Relaxed structures from a DFT study of an adlayer of atomic H on Al/Cu-terminated θ-CuAl2(101)

They can include metastable forms and reference structures, such as a clean host or a free molecule. Learned potentials proposed many of the starting structures, and made any amorphous part.

A slab (Al48Cu24H18), relaxed in rev-vdW-DF2 with the first 30 atoms held:
90
Lattice="12.0884 0 0 -3.0221 11.6434 0 0 0 22.5" pbc="T T F"
Al 3.979 2.763 6
Al 10.023 2.763 6
Al 0.957 6.644 6
Al 7.001 6.644 6
Al -2.065 10.525 6
Al 3.979 10.525 6
Cu 0 1.254 6.348
Cu 6.044 1.254 6.348
Cu 3.022 5.135 6.348
Cu 9.066 5.135 6.348
Cu 0 9.016 6.348
Cu 6.044 9.016 6.348
Al 0.957 3.626 6.696
Al 7.001 3.626 6.696
Al 3.979 7.507 6.696
Al 10.023 7.507 6.696
Al 0.957 11.388 6.696
Al 7.001 11.388 6.696
Al 2.065 1.235 7.896
Al 8.11 1.235 7.896
Al -0.957 5.116 7.896
Al 5.088 5.116 7.896
Al 2.065 8.997 7.896
Al 8.11 8.997 7.896
Cu 3.022 3.607 8.244
Cu 9.066 3.607 8.244
Cu 0 7.488 8.244
Cu 6.044 7.488 8.244
Cu 3.022 11.369 8.244
Cu 9.066 11.369 8.244
Al 5.062 2.1 8.59
Al 11.067 2.056 8.562
Al 2.005 5.924 8.552
Al 8.092 6.01 8.587
Al 5.057 9.815 8.607
Al -0.967 9.879 8.579
Al 7.027 3.641 9.726
Al 10.047 7.533 9.739
Al 0.974 11.417 9.726
Al 0.957 3.55 9.751
Al 4.008 7.389 9.779
Al 7.026 11.367 9.764
Cu -0.101 5.905 10.225
Cu 2.947 9.759 10.201
Cu 9.049 9.804 10.242
Cu 8.96 2 10.251
Cu 2.996 2.078 10.293
Cu 6.094 5.938 10.263
Al 1.175 8.039 10.324
Al 7.132 0.287 10.372
Al 1.075 0.461 10.375
Al 10.141 4.185 10.368
Al 4.181 4.296 10.363
Al 7.06 8.219 10.374
H 6.072 1.119 11.527
H 3.132 5.006 11.55
H 0.032 1.021 11.615
H 9.108 5.074 11.551
H 0.194 8.875 11.628
Al 4.974 9.653 11.69
Al 10.87 2.094 11.946
Al 1.747 5.855 11.904
Al -1.214 9.937 11.901
Cu 2.979 0.402 12.233
Al 7.242 2.25 12.178
Cu -0.08 4.25 12.161
Al 10.388 6.163 12.192
Cu 3.027 8.113 12.25
Al 1.471 10.141 12.167
Al 7.478 10.104 12.212
Cu 9.012 0.403 12.291
Cu 6.028 4.332 12.253
Al 7.669 6.278 12.314
Al 4.454 2.47 12.392
Cu 9.163 8.236 12.364
Al 1.751 2.731 12.525
Al 5.065 6.789 12.458
H 4.287 0.937 13.173
H 1.763 1.145 13.223
H 10.254 1.091 13.22
H 7.372 4.79 13.16
H 4.885 5.217 13.18
H 2.474 6.817 13.152
H -1.614 8.849 13.199
H 7.827 1.125 13.323
H -1.044 5.051 13.331
H 3.186 3.263 13.355
H 6.466 7.14 13.361
H 8.099 9.072 13.421
H 2.198 9.191 13.368

A slab (Al48Cu24H18), relaxed in rev-vdW-DF2 with the first 30 atoms held:
90
Lattice="12.0884 0 0 -3.0221 11.6434 0 0 0 22.5" pbc="T T F"
Al 3.979 2.763 6
Al 10.023 2.763 6
Al 0.957 6.644 6
Al 7.001 6.644 6
Al -2.065 10.525 6
Al 3.979 10.525 6
Cu 0 1.254 6.348
Cu 6.044 1.254 6.348
Cu 3.022 5.135 6.348
Cu 9.066 5.135 6.348
Cu 0 9.016 6.348
Cu 6.044 9.016 6.348
Al 0.957 3.626 6.696
Al 7.001 3.626 6.696
Al 3.979 7.507 6.696
Al 10.023 7.507 6.696
Al 0.957 11.388 6.696
Al 7.001 11.388 6.696
Al 2.065 1.235 7.896
Al 8.11 1.235 7.896
Al -0.957 5.116 7.896
Al 5.088 5.116 7.896
Al 2.065 8.997 7.896
Al 8.11 8.997 7.896
Cu 3.022 3.607 8.244
Cu 9.066 3.607 8.244
Cu 0 7.488 8.244
Cu 6.044 7.488 8.244
Cu 3.022 11.369 8.244
Cu 9.066 11.369 8.244
Al 5.045 2.071 8.585
Al 11.104 2.105 8.573
Al 2.042 6.013 8.589
Al 8.07 5.962 8.569
Al -0.948 9.85 8.59
Al 5.057 9.819 8.572
Al 0.969 3.626 9.698
Al 7.019 3.619 9.701
Al 10.037 7.493 9.705
Al 7.046 11.401 9.717
Al 4.009 7.467 9.815
Al 1.031 11.328 9.847
Cu 2.963 2.025 10.239
Cu -0.048 5.911 10.25
Cu 8.989 9.813 10.209
Al 7.311 0.24 10.301
Al 1.188 0.286 10.338
Cu 9.04 2.044 10.271
Cu 6.008 5.897 10.255
Cu 3.021 9.77 10.288
Al 4.107 4.282 10.351
Al 10.108 4.307 10.373
Al 7.142 8.096 10.352
Al 0.995 8.226 10.443
H 6.17 1.104 11.57
H 0.106 1.153 11.575
H 3.079 4.869 11.584
H 9.142 5.125 11.623
H 6.088 8.96 11.561
Al -0.951 9.66 11.662
Al 4.748 2.13 11.936
Al 1.858 5.998 11.886
Al 10.815 2.219 11.993
Al 7.416 2.321 12.149
Cu 9.056 8.246 12.132
Al 1.39 2.337 12.197
Cu 5.993 4.233 12.202
Al 10.397 6.282 12.234
Cu 3.017 8.086 12.23
Al 7.305 10.072 12.171
Cu 2.994 0.368 12.306
Cu -0.008 4.343 12.329
Al 7.528 6.301 12.348
Cu 9.072 0.47 12.425
Al 4.427 10.234 12.435
Al 4.779 6.458 12.466
Al 1.67 10.239 12.451
H 7.313 4.766 13.127
H 4.21 1.123 13.23
H 4.792 4.907 13.223
H 1.282 4.987 13.189
H 4.276 8.696 13.197
H 1.8 1.107 13.32
H 10.357 1.147 13.275
H 6.185 7.056 13.299
H 1.817 8.722 13.266
H 8.174 9.128 13.313
H 3.061 10.936 13.314
H 7.919 1.274 13.401
H -1.158 5.082 13.354

A slab (Al48Cu24H18), relaxed in rev-vdW-DF2 with the first 30 atoms held:
90
Lattice="12.0884 0 0 -3.0221 11.6434 0 0 0 22.5" pbc="T T F"
Al 3.979 2.763 6
Al 10.023 2.763 6
Al 0.957 6.644 6
Al 7.001 6.644 6
Al -2.065 10.525 6
Al 3.979 10.525 6
Cu 0 1.254 6.348
Cu 6.044 1.254 6.348
Cu 3.022 5.135 6.348
Cu 9.066 5.135 6.348
Cu 0 9.016 6.348
Cu 6.044 9.016 6.348
Al 0.957 3.626 6.696
Al 7.001 3.626 6.696
Al 3.979 7.507 6.696
Al 10.023 7.507 6.696
Al 0.957 11.388 6.696
Al 7.001 11.388 6.696
Al 2.065 1.235 7.896
Al 8.11 1.235 7.896
Al -0.957 5.116 7.896
Al 5.088 5.116 7.896
Al 2.065 8.997 7.896
Al 8.11 8.997 7.896
Cu 3.022 3.607 8.244
Cu 9.066 3.607 8.244
Cu 0 7.488 8.244
Cu 6.044 7.488 8.244
Cu 3.022 11.369 8.244
Cu 9.066 11.369 8.244
Al 5.055 2.099 8.575
Al 11.101 2.086 8.562
Al 2.034 5.944 8.58
Al 8.077 6.013 8.597
Al 5.062 9.836 8.581
Al -0.979 9.874 8.576
Al 7.039 3.638 9.736
Al 10.049 7.524 9.741
Al 0.973 11.405 9.716
Al 7.037 11.381 9.738
Al 0.984 3.57 9.769
Al 4.031 7.448 9.807
Cu 8.986 2.005 10.242
Cu -0.077 5.911 10.228
Cu 2.948 9.778 10.227
Cu 2.998 2.051 10.284
Al 4.208 4.24 10.336
Cu 6.057 5.94 10.278
Al 1.183 8.053 10.314
Cu 9.032 9.793 10.252
Al 7.135 0.308 10.36
Al 1.081 0.433 10.376
Al 10.149 4.205 10.37
Al 6.981 8.259 10.386
H 6.082 1.121 11.537
H 3.171 4.958 11.537
H 0.049 1.056 11.592
H 9.106 5.037 11.552
H 0.139 8.877 11.575
Al 4.966 9.741 11.711
Al 10.901 2.136 11.946
Al 1.849 5.941 11.94
Al -1.272 9.921 11.948
Cu 2.952 0.384 12.235
Al 7.276 2.235 12.184
Cu -0.027 4.307 12.165
Cu 6.052 4.275 12.23
Al 10.313 6.147 12.188
Al 1.404 10.104 12.174
Al 7.482 10.125 12.211
Cu 9.045 0.431 12.281
Cu 3.006 8.154 12.289
Al 4.473 2.417 12.367
Al 7.484 6.383 12.376
Cu 9.098 8.217 12.41
Al 1.767 2.734 12.514
Al 4.766 6.499 12.457
H 4.312 8.823 13.084
H 4.282 0.893 13.16
H 10.301 1.085 13.2
H 1.753 1.154 13.221
H 7.335 4.842 13.158
H 4.836 4.964 13.223
H -1.652 8.809 13.229
H 7.863 1.104 13.328
H 3.208 3.224 13.345
H -1.015 5.109 13.328
H 6.153 7.098 13.331
H 1.883 8.943 13.335
H 8.037 9.064 13.441

A slab (Al48Cu24H21), relaxed in rev-vdW-DF2 with the first 30 atoms held:
93
Lattice="12.0884 0 0 -3.0221 11.6434 0 0 0 22.5" pbc="T T F"
Al 3.979 2.763 6
Al 10.023 2.763 6
Al 0.957 6.644 6
Al 7.001 6.644 6
Al -2.065 10.525 6
Al 3.979 10.525 6
Cu 0 1.254 6.348
Cu 6.044 1.254 6.348
Cu 3.022 5.135 6.348
Cu 9.066 5.135 6.348
Cu 0 9.016 6.348
Cu 6.044 9.016 6.348
Al 0.957 3.626 6.696
Al 7.001 3.626 6.696
Al 3.979 7.507 6.696
Al 10.023 7.507 6.696
Al 0.957 11.388 6.696
Al 7.001 11.388 6.696
Al 2.065 1.235 7.896
Al 8.11 1.235 7.896
Al -0.957 5.116 7.896
Al 5.088 5.116 7.896
Al 2.065 8.997 7.896
Al 8.11 8.997 7.896
Cu 3.022 3.607 8.244
Cu 9.066 3.607 8.244
Cu 0 7.488 8.244
Cu 6.044 7.488 8.244
Cu 3.022 11.369 8.244
Cu 9.066 11.369 8.244
Al 5.051 2.082 8.587
Al 11.122 2.109 8.574
Al 2.042 5.973 8.578
Al 8.085 5.979 8.575
Al 5.054 9.837 8.582
Al -0.965 9.872 8.572
Al 7.037 3.636 9.718
Al 10.055 7.516 9.711
Al 7.035 11.399 9.698
Al 0.998 3.597 9.786
Al 4.022 7.473 9.781
Al 1.007 11.357 9.793
Cu -0.067 5.906 10.249
Al 7.194 0.315 10.325
Cu 2.989 2.034 10.273
Cu 9.025 2.029 10.263
Al 4.166 4.252 10.333
Cu 6.035 5.925 10.272
Al 7.173 8.108 10.343
Cu 3.004 9.787 10.275
Cu 9.02 9.802 10.252
Al 1.109 0.383 10.368
Al 10.153 4.229 10.363
Al 1.119 8.136 10.356
H 6.095 1.133 11.504
H 3.088 4.939 11.524
H 6.087 8.969 11.536
H 0.057 1.072 11.566
H 9.097 5.059 11.553
H 0.062 8.758 11.564
Al 1.843 6.006 11.909
Al -1.163 9.866 11.914
Al 10.919 2.171 11.975
Al 7.237 2.276 12.139
Cu 2.98 0.345 12.216
Cu 5.99 4.287 12.238
Al 10.279 6.196 12.178
Cu 2.984 8.124 12.217
Al 7.261 10.109 12.155
Cu -0.03 4.345 12.324
Cu 9.045 0.527 12.382
Al 4.385 2.475 12.393
Al 7.48 6.35 12.404
Al 4.755 6.514 12.429
Cu 9.037 8.276 12.362
Al 4.444 10.248 12.402
Al 1.709 10.336 12.446
Al 1.661 2.564 12.455
H 1.734 1.016 13.207
H 4.225 0.951 13.187
H 7.294 4.818 13.177
H 4.784 4.987 13.222
H 1.203 5.061 13.217
H 4.243 8.72 13.187
H 1.752 8.794 13.213
H -1.755 8.883 13.224
H 10.332 1.149 13.255
H 3.045 3.194 13.314
H -1.211 5.082 13.336
H 6.141 7.114 13.304
H 3.086 10.968 13.312
H 7.9 1.301 13.375
H 7.914 9.084 13.36

A slab (Al48Cu24H21), relaxed in rev-vdW-DF2 with the first 30 atoms held:
93
Lattice="12.0884 0 0 -3.0221 11.6434 0 0 0 22.5" pbc="T T F"
Al 3.979 2.763 6
Al 10.023 2.763 6
Al 0.957 6.644 6
Al 7.001 6.644 6
Al -2.065 10.525 6
Al 3.979 10.525 6
Cu 0 1.254 6.348
Cu 6.044 1.254 6.348
Cu 3.022 5.135 6.348
Cu 9.066 5.135 6.348
Cu 0 9.016 6.348
Cu 6.044 9.016 6.348
Al 0.957 3.626 6.696
Al 7.001 3.626 6.696
Al 3.979 7.507 6.696
Al 10.023 7.507 6.696
Al 0.957 11.388 6.696
Al 7.001 11.388 6.696
Al 2.065 1.235 7.896
Al 8.11 1.235 7.896
Al -0.957 5.116 7.896
Al 5.088 5.116 7.896
Al 2.065 8.997 7.896
Al 8.11 8.997 7.896
Cu 3.022 3.607 8.244
Cu 9.066 3.607 8.244
Cu 0 7.488 8.244
Cu 6.044 7.488 8.244
Cu 3.022 11.369 8.244
Cu 9.066 11.369 8.244
Al 5.069 2.088 8.578
Al 11.111 2.102 8.579
Al 2.044 5.982 8.579
Al 8.091 5.969 8.578
Al -0.975 9.85 8.578
Al 5.066 9.864 8.579
Al 0.998 3.637 9.733
Al 4.02 7.518 9.733
Al 7.042 11.399 9.733
Al 7.044 3.597 9.778
Al 10.066 7.479 9.778
Al 1 11.36 9.778
Al 1.111 0.32 10.341
Al 7.18 0.387 10.341
Cu 2.969 2.013 10.262
Cu 9.048 2.053 10.269
Al 4.133 4.201 10.34
Al 10.202 4.269 10.341
Cu -0.019 5.934 10.27
Cu 5.991 5.894 10.262
Al 1.136 8.149 10.341
Al 7.155 8.083 10.34
Cu 3.003 9.815 10.27
Cu 9.013 9.775 10.262
H 0.049 1.1 11.533
H 6.117 1.117 11.541
H 3.071 4.98 11.532
H 9.14 4.998 11.544
H 0.073 8.88 11.541
H 6.093 8.863 11.532
Al 4.88 2.191 11.973
Al 7.902 6.072 11.973
Al -1.164 9.953 11.973
Cu 9.024 0.387 12.225
Al 1.202 2.243 12.167
Cu -0.043 4.268 12.225
Al 4.223 6.123 12.167
Cu 2.979 8.149 12.225
Al 7.246 10.006 12.167
Cu 3.02 0.476 12.338
Cu 6.043 4.357 12.338
Cu 9.064 8.238 12.338
Al 10.462 2.45 12.389
Al 7.747 2.622 12.442
Al 1.393 6.333 12.391
Al -1.322 6.501 12.441
Al 4.417 10.213 12.389
Al 1.702 10.383 12.441
H 10.319 0.917 13.167
H 7.814 1.087 13.215
H 4.241 1.208 13.249
H 1.253 4.799 13.166
H -1.253 4.967 13.216
H 7.263 5.089 13.249
H 4.274 8.68 13.167
H 1.77 8.848 13.216
H -1.803 8.97 13.25
H 1.81 1.161 13.346
H 9.143 3.209 13.309
H 4.833 5.043 13.346
H 0.073 7.091 13.309
H 7.854 8.924 13.345
H 3.097 10.972 13.309

A slab (Al48Cu24H21), relaxed in rev-vdW-DF2 with the first 30 atoms held:
93
Lattice="12.0884 0 0 -3.0221 11.6434 0 0 0 22.5" pbc="T T F"
Al 3.979 2.763 6
Al 10.023 2.763 6
Al 0.957 6.644 6
Al 7.001 6.644 6
Al -2.065 10.525 6
Al 3.979 10.525 6
Cu 0 1.254 6.348
Cu 6.044 1.254 6.348
Cu 3.022 5.135 6.348
Cu 9.066 5.135 6.348
Cu 0 9.016 6.348
Cu 6.044 9.016 6.348
Al 0.957 3.626 6.696
Al 7.001 3.626 6.696
Al 3.979 7.507 6.696
Al 10.023 7.507 6.696
Al 0.957 11.388 6.696
Al 7.001 11.388 6.696
Al 2.065 1.235 7.896
Al 8.11 1.235 7.896
Al -0.957 5.116 7.896
Al 5.088 5.116 7.896
Al 2.065 8.997 7.896
Al 8.11 8.997 7.896
Cu 3.022 3.607 8.244
Cu 9.066 3.607 8.244
Cu 0 7.488 8.244
Cu 6.044 7.488 8.244
Cu 3.022 11.369 8.244
Cu 9.066 11.369 8.244
Al 5.059 2.079 8.575
Al 11.118 2.106 8.566
Al 2.02 5.994 8.6
Al 8.084 5.982 8.576
Al 5.044 9.823 8.58
Al -0.945 9.855 8.586
Al 7.024 3.641 9.707
Al 10.059 7.521 9.72
Al 7.016 11.392 9.687
Al 0.999 3.581 9.79
Al 4.01 7.468 9.787
Al 1.026 11.341 9.801
Cu 8.976 2.022 10.241
Cu 9.001 9.812 10.233
Al 7.17 0.302 10.336
Cu 3.025 2.013 10.25
Al 4.183 4.245 10.335
Cu -0.072 5.913 10.264
Cu 6.041 5.928 10.272
Al 7.166 8.115 10.341
Cu 3.011 9.768 10.268
Al 1.133 0.348 10.387
Al 10.145 4.229 10.364
Al 0.93 8.26 10.441
H 6.074 1.16 11.534
H 3.089 4.914 11.511
H 6.098 8.963 11.548
H 0.078 1.11 11.564
H 9.11 5.055 11.566
Al -0.972 9.698 11.698
Al 10.854 2.108 11.859
Al 1.861 6.019 11.856
Al 7.265 2.294 12.144
Cu 2.993 0.313 12.208
Cu 6.002 4.299 12.247
Al 10.283 6.217 12.17
Cu 2.997 8.106 12.203
Al 7.271 10.107 12.154
Al 4.495 2.395 12.347
Cu 9.063 8.295 12.31
Cu 9.015 0.502 12.389
Al 1.809 2.568 12.394
Cu -0.014 4.36 12.359
Al 7.5 6.362 12.398
Al 4.781 6.524 12.428
Al 1.677 10.247 12.422
Al 4.413 10.242 12.421
H 0.084 2.89 13.101
H -1.635 8.778 13.063
H 4.226 0.921 13.201
H 1.777 1.024 13.174
H 10.313 1.161 13.214
H 7.312 4.829 13.173
H 4.799 5.004 13.233
H 1.242 5.131 13.205
H 1.8 8.726 13.242
H 4.265 8.694 13.176
H 3.115 3.194 13.292
H 6.166 7.128 13.301
H 3.052 10.928 13.317
H 7.89 1.301 13.386
H -1.181 5.17 13.356
H 7.999 9.123 13.351

A slab (Al48Cu24H21), relaxed in rev-vdW-DF2 with the first 30 atoms held:
93
Lattice="12.0884 0 0 -3.0221 11.6434 0 0 0 22.5" pbc="T T F"
Al 3.979 2.763 6
Al 10.023 2.763 6
Al 0.957 6.644 6
Al 7.001 6.644 6
Al -2.065 10.525 6
Al 3.979 10.525 6
Cu 0 1.254 6.348
Cu 6.044 1.254 6.348
Cu 3.022 5.135 6.348
Cu 9.066 5.135 6.348
Cu 0 9.016 6.348
Cu 6.044 9.016 6.348
Al 0.957 3.626 6.696
Al 7.001 3.626 6.696
Al 3.979 7.507 6.696
Al 10.023 7.507 6.696
Al 0.957 11.388 6.696
Al 7.001 11.388 6.696
Al 2.065 1.235 7.896
Al 8.11 1.235 7.896
Al -0.957 5.116 7.896
Al 5.088 5.116 7.896
Al 2.065 8.997 7.896
Al 8.11 8.997 7.896
Cu 3.022 3.607 8.244
Cu 9.066 3.607 8.244
Cu 0 7.488 8.244
Cu 6.044 7.488 8.244
Cu 3.022 11.369 8.244
Cu 9.066 11.369 8.244
Al 5.065 2.073 8.588
Al 11.115 2.11 8.578
Al 2.046 5.972 8.587
Al 8.076 5.957 8.569
Al -0.985 9.846 8.564
Al 5.066 9.892 8.582
Al 0.996 3.641 9.748
Al 4.021 7.508 9.731
Al 7.019 11.418 9.736
Al 7.054 3.597 9.785
Al 10.05 7.468 9.751
Al 1.003 11.346 9.777
Cu 3.051 9.818 10.246
Cu 8.979 9.77 10.235
Al 1.071 0.339 10.348
Cu 2.943 1.997 10.252
Cu 9.058 2.054 10.262
Al 10.208 4.27 10.342
Cu -0.019 5.948 10.277
Cu 5.979 5.885 10.258
Al 7.143 8.07 10.344
Al 1.143 8.165 10.341
Al 6.974 0.56 10.414
Al 4.13 4.166 10.371
H 3.063 4.98 11.526
H 9.148 5.006 11.541
H 0.087 8.924 11.539
H 6.09 8.88 11.538
H 0.066 1.102 11.579
Al 5.085 2.014 11.732
Al -1.227 9.902 11.863
Al 7.887 6.047 11.968
Cu 9.069 0.399 12.205
Al 1.211 2.272 12.168
Cu -0.044 4.287 12.231
Al 4.215 6.114 12.171
Cu 3.002 8.168 12.225
Al 7.278 10.016 12.159
Cu 6.032 4.335 12.308
Cu 9.037 8.221 12.342
Al 4.516 10.201 12.329
Cu 3.054 0.506 12.357
Al 10.434 2.493 12.423
Al 7.715 2.556 12.411
Al 1.391 6.36 12.398
Al -1.333 6.5 12.442
Al 1.869 10.46 12.376
H 4.365 1.213 13.126
H 0.081 10.681 13.088
H 10.354 0.942 13.164
H 7.882 1.038 13.23
H 1.246 4.829 13.176
H -1.247 4.975 13.235
H 7.248 5.057 13.236
H 4.296 8.704 13.171
H 1.822 8.917 13.179
H -1.824 8.98 13.208
H 9.097 3.209 13.315
H 4.836 5.037 13.338
H 0.065 7.123 13.303
H 3.185 11.003 13.311
H 1.911 1.306 13.375
H 7.85 8.933 13.356

A slab (Al48Cu24H24), relaxed in rev-vdW-DF2 with the first 30 atoms held:
96
Lattice="12.0884 0 0 -3.0221 11.6434 0 0 0 22.5" pbc="T T F"
Al 3.979 2.763 6
Al 10.023 2.763 6
Al 0.957 6.644 6
Al 7.001 6.644 6
Al -2.065 10.525 6
Al 3.979 10.525 6
Cu 0 1.254 6.348
Cu 6.044 1.254 6.348
Cu 3.022 5.135 6.348
Cu 9.066 5.135 6.348
Cu 0 9.016 6.348
Cu 6.044 9.016 6.348
Al 0.957 3.626 6.696
Al 7.001 3.626 6.696
Al 3.979 7.507 6.696
Al 10.023 7.507 6.696
Al 0.957 11.388 6.696
Al 7.001 11.388 6.696
Al 2.065 1.235 7.896
Al 8.11 1.235 7.896
Al -0.957 5.116 7.896
Al 5.088 5.116 7.896
Al 2.065 8.997 7.896
Al 8.11 8.997 7.896
Cu 3.022 3.607 8.244
Cu 9.066 3.607 8.244
Cu 0 7.488 8.244
Cu 6.044 7.488 8.244
Cu 3.022 11.369 8.244
Cu 9.066 11.369 8.244
Al 7.949 5.871 8.505
Al -0.945 9.889 8.543
Al 5.063 2.08 8.581
Al 11.105 2.084 8.566
Al 2.002 5.931 8.574
Al 5.029 9.819 8.566
Al 7.016 3.624 9.743
Al 7.008 11.374 9.676
Al 0.995 3.554 9.778
H 8.891 6.569 9.755
Al 3.992 7.446 9.764
Al -1.869 7.62 9.839
Al 1.01 11.339 9.795
Cu 9.032 9.779 10.242
Al 7.174 0.282 10.342
Cu 3.014 2.006 10.262
Cu 8.976 1.983 10.281
Al 4.159 4.24 10.333
Cu -0.064 5.858 10.288
Cu 5.99 5.931 10.294
Cu 2.982 9.755 10.283
Al 1.119 0.368 10.366
Al 10.189 4.156 10.379
Al 1.16 8.067 10.361
Al 7.091 8.147 10.357
H 6.069 1.143 11.535
H 9.117 5.024 11.52
H 0.062 8.754 11.527
H 0.062 1.094 11.593
H 3.089 4.899 11.552
H 6.054 9.111 11.61
Al 10.842 2.084 11.918
Al 1.844 5.961 11.931
Al -1.165 9.852 11.933
Al 7.237 2.287 12.143
Al 7.382 10.157 12.106
Cu 2.991 0.319 12.228
Cu 5.995 4.293 12.249
Al 10.254 6.159 12.19
Cu 2.953 8.081 12.241
Al 4.469 2.414 12.358
Al 1.787 2.546 12.393
Cu -0.031 4.332 12.418
Al 7.439 6.386 12.42
Al 4.718 6.472 12.446
Cu 9.041 8.261 12.386
Al 4.37 10.177 12.368
Al 1.66 10.274 12.47
Cu 9.005 0.524 12.552
H 4.234 0.931 13.204
H 1.776 1.009 13.202
H 0.098 2.864 13.156
H 7.307 4.836 13.171
H 4.211 8.661 13.19
H -1.743 8.881 13.248
H 10.317 1.221 13.329
H 3.091 3.187 13.293
H 4.792 4.96 13.261
H 1.208 5.111 13.285
H 6.103 7.118 13.32
H 1.727 8.744 13.252
H 3.055 10.919 13.311
H -1.234 5.115 13.39
H 7.937 9.158 13.37
H 5.764 10.76 13.378
H 7.871 1.427 13.456

A slab (Al48Cu24H24), relaxed in rev-vdW-DF2 with the first 30 atoms held:
96
Lattice="12.0884 0 0 -3.0221 11.6434 0 0 0 22.5" pbc="T T F"
Al 3.979 2.763 6
Al 10.023 2.763 6
Al 0.957 6.644 6
Al 7.001 6.644 6
Al -2.065 10.525 6
Al 3.979 10.525 6
Cu 0 1.254 6.348
Cu 6.044 1.254 6.348
Cu 3.022 5.135 6.348
Cu 9.066 5.135 6.348
Cu 0 9.016 6.348
Cu 6.044 9.016 6.348
Al 0.957 3.626 6.696
Al 7.001 3.626 6.696
Al 3.979 7.507 6.696
Al 10.023 7.507 6.696
Al 0.957 11.388 6.696
Al 7.001 11.388 6.696
Al 2.065 1.235 7.896
Al 8.11 1.235 7.896
Al -0.957 5.116 7.896
Al 5.088 5.116 7.896
Al 2.065 8.997 7.896
Al 8.11 8.997 7.896
Cu 3.022 3.607 8.244
Cu 9.066 3.607 8.244
Cu 0 7.488 8.244
Cu 6.044 7.488 8.244
Cu 3.022 11.369 8.244
Cu 9.066 11.369 8.244
Al 5.05 2.063 8.586
Al 11.111 2.096 8.577
Al 2.023 5.943 8.59
Al 8.069 5.94 8.559
Al 5.045 9.818 8.573
Al -0.952 9.859 8.565
Al 7.015 3.631 9.718
Al 10.07 7.473 9.677
Al 6.998 11.393 9.665
Al 0.99 3.563 9.782
Al 4.009 7.449 9.768
Al 1.008 11.331 9.801
Cu 9.006 9.783 10.212
Cu 3.016 1.998 10.283
Cu 8.97 1.999 10.273
Al 4.172 4.227 10.327
Cu -0.083 5.88 10.286
Cu 6.003 5.922 10.299
Al 7.367 7.941 10.293
Cu 3.011 9.749 10.273
Al 7.18 0.281 10.356
Al 1.113 0.372 10.365
Al 10.145 4.189 10.38
Al 1.124 8.099 10.363
H 6.068 1.15 11.543
H 3.08 4.897 11.529
H 0.066 1.103 11.593
H 9.088 5.017 11.559
H 0.071 8.779 11.564
H 5.953 9.158 11.717
Al -1.229 9.792 11.805
Al 10.837 2.093 11.905
Al 1.842 5.975 11.913
Al 7.334 10.126 12.049
Al 7.239 2.306 12.13
Al 10.229 6.182 12.169
Cu 2.956 8.092 12.247
Cu 2.974 0.312 12.294
Cu 5.987 4.304 12.252
Al 4.527 10.108 12.347
Al 4.467 2.432 12.377
Al 1.774 2.583 12.392
Cu -0.046 4.356 12.402
Al 4.703 6.472 12.44
Cu 8.991 8.261 12.418
Al 1.835 10.338 12.424
Al 7.416 6.378 12.481
Cu 9.01 0.546 12.583
H 0.072 2.893 13.144
H 0.064 10.536 13.088
H 1.759 1.076 13.228
H 7.286 4.819 13.207
H 4.171 8.664 13.248
H 1.761 8.798 13.222
H -1.753 8.863 13.186
H 4.235 1.007 13.27
H 10.334 1.233 13.326
H 3.083 3.201 13.294
H 4.774 4.957 13.256
H 1.205 5.117 13.265
H 6.076 7.12 13.342
H 3.119 10.971 13.305
H -1.229 5.152 13.374
H 7.934 9.232 13.372
H 7.888 1.501 13.458
H 5.672 10.86 13.494

A slab (Al48Cu24H24), relaxed in rev-vdW-DF2 with the first 30 atoms held:
96
Lattice="12.0884 0 0 -3.0221 11.6434 0 0 0 22.5" pbc="T T F"
Al 3.979 2.763 6
Al 10.023 2.763 6
Al 0.957 6.644 6
Al 7.001 6.644 6
Al -2.065 10.525 6
Al 3.979 10.525 6
Cu 0 1.254 6.348
Cu 6.044 1.254 6.348
Cu 3.022 5.135 6.348
Cu 9.066 5.135 6.348
Cu 0 9.016 6.348
Cu 6.044 9.016 6.348
Al 0.957 3.626 6.696
Al 7.001 3.626 6.696
Al 3.979 7.507 6.696
Al 10.023 7.507 6.696
Al 0.957 11.388 6.696
Al 7.001 11.388 6.696
Al 2.065 1.235 7.896
Al 8.11 1.235 7.896
Al -0.957 5.116 7.896
Al 5.088 5.116 7.896
Al 2.065 8.997 7.896
Al 8.11 8.997 7.896
Cu 3.022 3.607 8.244
Cu 9.066 3.607 8.244
Cu 0 7.488 8.244
Cu 6.044 7.488 8.244
Cu 3.022 11.369 8.244
Cu 9.066 11.369 8.244
Al 5.028 2.05 8.573
Al 11.122 2.111 8.581
Al 2.052 5.945 8.589
Al 8.071 5.971 8.569
Al -0.97 9.85 8.577
Al 5.045 9.823 8.573
Al 7.007 3.63 9.692
Al 10.03 7.503 9.68
Al 6.999 11.403 9.672
Al 1.008 3.552 9.787
Al 4.017 7.452 9.784
Al 0.998 11.31 9.789
Cu -0.034 5.875 10.239
Al 7.17 0.298 10.328
Cu 3.02 1.978 10.284
Cu 8.962 2.035 10.255
Al 4.182 4.206 10.33
Cu 6.014 5.904 10.278
Cu 3.016 9.756 10.276
Cu 8.955 9.793 10.265
Al 1.117 0.346 10.379
Al 10.146 4.227 10.366
Al 1.112 8.122 10.362
Al 7.168 8.075 10.357
H 6.059 1.138 11.521
H 3.098 4.884 11.524
H 0.084 1.12 11.589
H 9.071 5.219 11.616
H 0.047 8.755 11.597
H 6.055 8.98 11.552
Al -1.247 9.784 11.835
Al 10.844 2.114 11.868
Al 1.874 5.98 11.892
Al 7.238 2.27 12.14
Al 10.391 6.274 12.091
Al 7.243 10.135 12.136
Cu 2.997 8.095 12.229
Cu 2.985 0.299 12.303
Cu 5.985 4.268 12.252
Cu 9.004 0.525 12.396
Al 4.465 2.41 12.375
Al 1.775 2.565 12.389
Cu -0.032 4.354 12.376
Al 7.44 6.288 12.373
Al 4.512 10.183 12.369
Al 1.833 10.312 12.414
Al 4.734 6.473 12.456
Cu 8.979 8.301 12.544
H 0.054 2.9 13.136
H 0.094 10.525 13.105
H 1.759 1.066 13.235
H 10.313 1.15 13.22
H 7.287 4.762 13.178
H 1.23 5.124 13.236
H 4.247 8.7 13.212
H 1.797 8.771 13.22
H 4.244 0.995 13.28
H 3.086 3.19 13.29
H 4.786 4.952 13.256
H 6.125 7.084 13.293
H -1.784 8.976 13.286
H 3.127 10.958 13.314
H 7.87 1.296 13.396
H -1.169 5.284 13.357
H 8.727 6.936 13.435
H 7.871 9.255 13.436
